Relaxed structures: TcPdO4

In TcPdO4, a fraction x of the Pd atoms was replaced by Pt. Every composition used one cell of 12 atoms with 2 of these sites, and the atoms and the lattice relaxed.

Tc2PdPtO8 (P-1), relaxed in PBEsol (VASP):
{"group": "P-1", "cell": {"a": 4.538, "b": 5.531, "c": 5.534, "alpha": 111.17, "beta": 90.42, "gamma": 90.38}, "sites": [["O", "2i", 0.1808, 0.337, 0.1468], ["O", "2i", 0.2186, 0.8455, 0.664], ["O", "2i", 0.2764, 0.8699, 0.1759], ["O", "2i", 0.308, 0.3274, 0.644], ["Pd", "1e", 0.5, 0.5, 0], ["Pt", "1g", 0, 0.5, 0.5], ["Tc", "1a", 0, 0, 0], ["Tc", "1f", 0.5, 0, 0.5]]}

TcPtO4 (P21/c), relaxed in PBEsol (VASP):
{"group": "P2_1/c", "cell": {"a": 5.544, "b": 4.484, "c": 5.549, "beta": 110.92}, "sites": [["O", "4e", 0.1499, 0.2126, 0.3384], ["O", "4e", 0.333, 0.6925, 0.6516], ["Pt", "2d", 0.5, 0, 0.5], ["Tc", "2a", 0, 0, 0]]}
